Relaxed structures: Fm-3m Xe(100) on Pn-3m Cu2O(111)

5 cells of Xe(100) on 3 of Cu2O(111), with [001] along [10-1]; the film is strained by +1.8% and −2.0% in the plane and +0.7% along its normal. The learned potential PET-MAD placed the film on the substrate, for up to three pairs of terminations. DFT then relaxed up to 6 Å on each side of the interface, with the rest of the substrate held and the rest of the film rigid, and the same atoms of each slab alone.

The interface (Cu108O54Xe30), relaxed in r2SCAN+rVV10:
192
Lattice="5.996 0 0 -2.998 15.578 0 0 0 53.76" pbc="T T F"
O 2.999 1.243 7.398
O 0.001 6.436 7.398
O 2.999 11.629 7.398
Cu 1.519 0.443 8.052
Cu 4.487 0.474 8.069
Cu 2.973 2.923 8.064
Cu 4.517 5.636 8.052
Cu 1.489 5.667 8.069
Cu -0.025 8.116 8.064
Cu 1.519 10.828 8.052
Cu -1.509 10.86 8.069
Cu 2.973 13.308 8.064
Cu 0.066 2.376 8.281
Cu 3.064 7.569 8.281
Cu 0.066 12.761 8.281
O 2.997 4.708 8.555
O -0.001 9.9 8.555
O 2.997 15.093 8.555
O -0.016 3.453 9.844
O 2.982 8.646 9.844
O -0.016 13.838 9.844
Cu 3.002 4.97 10.393
Cu -0.008 5.177 10.422
Cu 0.005 10.162 10.393
Cu 2.99 10.37 10.422
Cu 3.002 15.355 10.393
Cu -0.008 15.562 10.422
Cu 1.473 2.617 10.516
Cu 4.5 2.603 10.509
Cu 1.502 7.796 10.509
Cu 4.471 7.809 10.516
Cu -1.496 12.989 10.509
Cu 1.473 13.002 10.516
O 2.985 1.713 11.029
O -0.013 6.906 11.029
O 2.985 12.098 11.029
O 0 0 12.227
O 2.998 5.193 12.227
O 0 10.385 12.227
Cu 0 1.731 12.839
Cu 2.998 1.731 12.839
Cu 1.499 4.327 12.839
Cu 4.497 4.327 12.839
Cu 0 6.923 12.839
Cu 2.998 6.923 12.839
Cu -1.499 9.52 12.839
Cu 1.499 9.52 12.839
Cu 0 12.116 12.839
Cu 2.998 12.116 12.839
Cu -1.499 14.713 12.839
Cu 1.499 14.713 12.839
O 0 3.462 13.451
O 2.998 8.654 13.451
O 0 13.847 13.451
O 2.998 1.731 14.675
O 0 6.923 14.675
O 2.998 12.116 14.675
Cu 1.499 0.865 15.287
Cu 4.497 0.865 15.287
Cu 0 3.462 15.287
Cu 2.998 3.462 15.287
Cu 1.499 6.058 15.287
Cu 4.497 6.058 15.287
Cu 0 8.654 15.287
Cu 2.998 8.654 15.287
Cu -1.499 11.251 15.287
Cu 1.499 11.251 15.287
Cu 0 13.847 15.287
Cu 2.998 13.847 15.287
O 0 0 15.899
O 2.998 5.193 15.899
O 0 10.385 15.899
O 0 3.462 17.123
O 2.998 8.654 17.123
O 0 13.847 17.123
Cu 0 0 17.735
Cu 2.998 0 17.735
Cu 1.499 2.596 17.735
Cu 4.497 2.596 17.735
Cu 0 5.193 17.735
Cu 2.998 5.193 17.735
Cu -1.499 7.789 17.735
Cu 1.499 7.789 17.735
Cu 0 10.385 17.735
Cu 2.998 10.385 17.735
Cu -1.499 12.982 17.735
Cu 1.499 12.982 17.735
O 2.998 1.731 18.347
O 0 6.923 18.347
O 2.998 12.116 18.347
O 0 0 19.571
O 2.998 5.193 19.571
O 0 10.385 19.571
Cu 0 1.731 20.183
Cu 2.998 1.731 20.183
Cu 1.499 4.327 20.183
Cu 4.497 4.327 20.183
Cu 0 6.923 20.183
Cu 2.998 6.923 20.183
Cu -1.499 9.52 20.183
Cu 1.499 9.52 20.183
Cu 0 12.116 20.183
Cu 2.998 12.116 20.183
Cu -1.499 14.713 20.183
Cu 1.499 14.713 20.183
O 0 3.462 20.795
O 2.998 8.654 20.795
O 0 13.847 20.795
O 2.998 1.731 22.019
O 0 6.923 22.019
O 2.998 12.116 22.019
Cu 1.499 0.865 22.631
Cu 4.497 0.865 22.631
Cu 0 3.462 22.631
Cu 2.998 3.462 22.631
Cu 1.499 6.058 22.631
Cu 4.497 6.058 22.631
Cu 0 8.654 22.631
Cu 2.998 8.654 22.631
Cu -1.499 11.251 22.631
Cu 1.499 11.251 22.631
Cu 0 13.847 22.631
Cu 2.998 13.847 22.631
O 2.995 5.195 23.243
O 0.002 10.386 23.249
O 5.993 -0.001 23.274
O -0.034 3.485 24.448
O 2.892 8.676 24.449
O 0.16 13.822 24.444
Cu 3.023 0.033 24.88
Cu 1.461 2.601 25.032
Cu 4.434 2.616 24.982
Cu -0.064 5.236 25.016
Cu 1.379 7.801 25.023
Cu 3.024 10.428 25.014
Cu 1.696 12.979 25.011
Cu 3.017 5.14 25.081
Cu 4.376 7.781 25.062
Cu -0.101 10.295 25.085
Cu -1.31 12.924 25.09
Cu -2.749 15.485 25.108
O 2.954 1.738 25.612
O -0.112 6.953 25.677
O 3.164 12.132 25.725
O 3.051 5.049 26.925
O -0.21 10.2 26.932
O -2.431 15.392 26.951
Cu 3.855 0.96 27.087
Cu 0.229 1.595 27.348
Cu 1.461 4.198 27.34
Cu 4.642 4.193 27.343
Cu 0.203 11.961 27.316
Cu 2.849 6.82 27.382
Cu 1.349 9.319 27.397
Cu -1.798 9.351 27.368
Cu 2.691 11.435 27.439
Cu 2.031 14.482 27.424
Cu -0.818 14.571 27.37
Cu 0.247 6.398 27.462
O 0.055 3.272 28.008
O 0.576 13.593 28.009
O 2.786 8.474 28.109
Xe -0.14 7.011 30.046
Xe 2.912 11.46 30.165
Xe 2.866 4.158 30.637
Xe -0.155 1.26 30.886
Xe -0.161 14.075 31.168
Xe 2.861 7.639 33.281
Xe -0.139 10.627 33.551
Xe -0.141 4.573 33.736
Xe 2.852 1.483 33.954
Xe 2.844 13.804 33.957
Xe -0.144 1.404 36.865
Xe 2.854 4.52 36.865
Xe -0.144 7.635 36.865
Xe 2.854 10.751 36.865
Xe -0.144 13.867 36.865
Xe 2.854 1.404 39.948
Xe -0.144 4.52 39.948
Xe 2.854 7.635 39.948
Xe -0.144 10.751 39.948
Xe 2.854 13.867 39.948
Xe -0.137 1.413 43.117
Xe 2.861 4.529 43.117
Xe -0.137 7.645 43.117
Xe 2.861 10.76 43.117
Xe -0.137 13.876 43.117
Xe 2.832 1.387 46.296
Xe -0.166 4.503 46.296
Xe 2.832 7.618 46.296
Xe -0.166 10.734 46.296
Xe 2.832 13.85 46.296

The strained slab of Fm-3m Xe(100) alone (Xe30), relaxed in r2SCAN+rVV10:
30
Lattice="5.996 0 0 -2.998 15.578 0 0 0 30.24" pbc="T T F"
Xe -0.146 1.381 7.226
Xe 2.853 4.504 7.224
Xe -0.147 7.628 7.226
Xe 2.848 10.74 7.222
Xe -0.15 13.846 7.216
Xe 2.854 1.389 10.426
Xe -0.143 4.509 10.426
Xe 2.855 7.631 10.425
Xe -0.148 10.745 10.426
Xe 2.852 13.854 10.425
Xe -0.139 1.402 13.593
Xe 2.859 4.517 13.593
Xe -0.139 7.633 13.593
Xe 2.859 10.748 13.593
Xe -0.139 13.864 13.593
Xe 2.859 1.402 16.676
Xe -0.139 4.517 16.676
Xe 2.859 7.633 16.676
Xe -0.139 10.748 16.676
Xe 2.859 13.864 16.676
Xe -0.132 1.411 19.845
Xe 2.866 4.526 19.845
Xe -0.132 7.642 19.845
Xe 2.866 10.758 19.845
Xe -0.132 13.873 19.845
Xe 2.837 1.385 23.024
Xe -0.161 4.5 23.024
Xe 2.837 7.616 23.024
Xe -0.161 10.731 23.024
Xe 2.837 13.847 23.024
